Relaxed crystal structures

CsNaZrO3 (Cmcm), relaxed in r2SCAN+rVV10:
{"group": "Cmcm", "cell": {"a": 6.116, "b": 11.416, "c": 5.93}, "sites": [["Cs", "4c", 0, 0.2315, 0.25], ["Na", "4c", 0, 0.9269, 0.25], ["Zr", "4c", 0, 0.5544, 0.25], ["O", "4c", 0, 0.7215, 0.25], ["O", "8e", 0.2797, 0, 0]]}

CsNaSnO3 (Cmcm), relaxed in r2SCAN+rVV10:
{"group": "Cmcm", "cell": {"a": 6.081, "b": 11.46, "c": 5.82}, "sites": [["Cs", "4c", 0, 0.231, 0.25], ["Na", "4c", 0, 0.9223, 0.25], ["Sn", "4c", 0, 0.5544, 0.25], ["O", "4c", 0, 0.7229, 0.25], ["O", "8e", 0.2797, 0, 0]]}

KNa3TeO5 (C2/m), relaxed in r2SCAN+rVV10:
{"group": "C2/m", "cell": {"a": 9.009, "b": 7.391, "c": 9.097, "beta": 104.1}, "sites": [["K", "4g", 0, 0.2486, 0], ["Na", "4i", 0.3123, 0, 0.2239], ["Na", "8j", 0.0975, 0.2448, 0.3889], ["Te", "4i", 0.1918, 0, 0.7601], ["O", "4i", 0.0205, 0, 0.2397], ["O", "4i", 0.2472, 0, 0.971], ["O", "4i", 0.4024, 0, 0.7523], ["O", "8j", 0.1637, 0.2222, 0.6531]]}

Na3BaNbO5 (C2/m), relaxed in r2SCAN+rVV10:
{"group": "C2/m", "cell": {"a": 9.01, "b": 7.356, "c": 9.172, "beta": 104.01}, "sites": [["Ba", "4g", 0, 0.2501, 0], ["Na", "4i", 0.3106, 0, 0.2392], ["Na", "8j", 0.0973, 0.2466, 0.3891], ["Nb", "4i", 0.19, 0, 0.7562], ["O", "4i", 0.0278, 0, 0.2268], ["O", "4i", 0.2455, 0, 0.9754], ["O", "4i", 0.4148, 0, 0.7692], ["O", "8j", 0.1624, 0.2208, 0.6487]]}

Na3SrNbO5 (C2/m), relaxed in r2SCAN+rVV10:
{"group": "C2/m", "cell": {"a": 8.968, "b": 7.03, "c": 9.177, "beta": 103.99}, "sites": [["Sr", "4g", 0, 0.2507, 0], ["Na", "4i", 0.309, 0, 0.2327], ["Na", "8j", 0.0967, 0.2463, 0.3868], ["Nb", "4i", 0.1918, 0, 0.7624], ["O", "4i", 0.0245, 0, 0.2121], ["O", "4i", 0.2482, 0, 0.9815], ["O", "4i", 0.4192, 0, 0.7836], ["O", "8j", 0.1617, 0.222, 0.6454]]}

Na3BaBiO5 (C2/m), relaxed in r2SCAN+rVV10:
{"group": "C2/m", "cell": {"a": 9.174, "b": 7.482, "c": 9.366, "beta": 104.04}, "sites": [["Ba", "4g", 0, 0.2502, 0], ["Na", "4i", 0.3111, 0, 0.2421], ["Na", "8j", 0.0973, 0.2473, 0.3891], ["Bi", "4i", 0.1902, 0, 0.7581], ["O", "4i", 0.0342, 0, 0.2243], ["O", "4i", 0.2482, 0, 0.9879], ["O", "4i", 0.4224, 0, 0.7729], ["O", "8j", 0.161, 0.2327, 0.6432]]}

Na4MoO5 (C2/m), relaxed in r2SCAN+rVV10:
{"group": "C2/m", "cell": {"a": 8.894, "b": 7.048, "c": 8.958, "beta": 104.38}, "sites": [["Na", "4g", 0, 0.2536, 0], ["Na", "4i", 0.31, 0, 0.2235], ["Na", "8j", 0.0956, 0.2425, 0.384], ["Mo", "4i", 0.1964, 0, 0.7672], ["O", "4i", 0.0146, 0, 0.2179], ["O", "4i", 0.2576, 0, 0.9744], ["O", "4i", 0.4104, 0, 0.7655], ["O", "8j", 0.1638, 0.2191, 0.6513]]}

K2Na2WO5 (C2/m), relaxed in r2SCAN+rVV10:
{"group": "C2/m", "cell": {"a": 9.137, "b": 7.622, "c": 9.359, "beta": 103.59}, "sites": [["K", "4g", 0, 0.2482, 0], ["K", "4i", 0.3064, 0, 0.2232], ["Na", "8j", 0.0966, 0.2434, 0.387], ["W", "4i", 0.1888, 0, 0.7446], ["O", "4i", 0.0181, 0, 0.245], ["O", "4i", 0.2433, 0, 0.9458], ["O", "4i", 0.3969, 0, 0.7415], ["O", "8j", 0.1604, 0.2066, 0.6392]]}

NaGaO2 (I-42d), relaxed in r2SCAN+rVV10:
{"group": "I-42d", "cell": {"a": 5.185, "c": 7.508}, "sites": [["Ga", "4a", 0, 0, 0], ["Na", "4b", 0, 0, 0.5], ["O", "8d", 0.1775, 0.25, 0.125]]}

Na2ZnGeO4 (I-4), relaxed in r2SCAN+rVV10:
{"group": "I-4", "cell": {"a": 5.192, "c": 7.566}, "sites": [["Ge", "2a", 0, 0, 0], ["Zn", "2c", 0, 0.5, 0.25], ["Na", "2b", 0, 0, 0.5], ["Na", "2d", 0, 0.5, 0.75], ["O", "8g", 0.179, 0.2266, 0.1224]]}
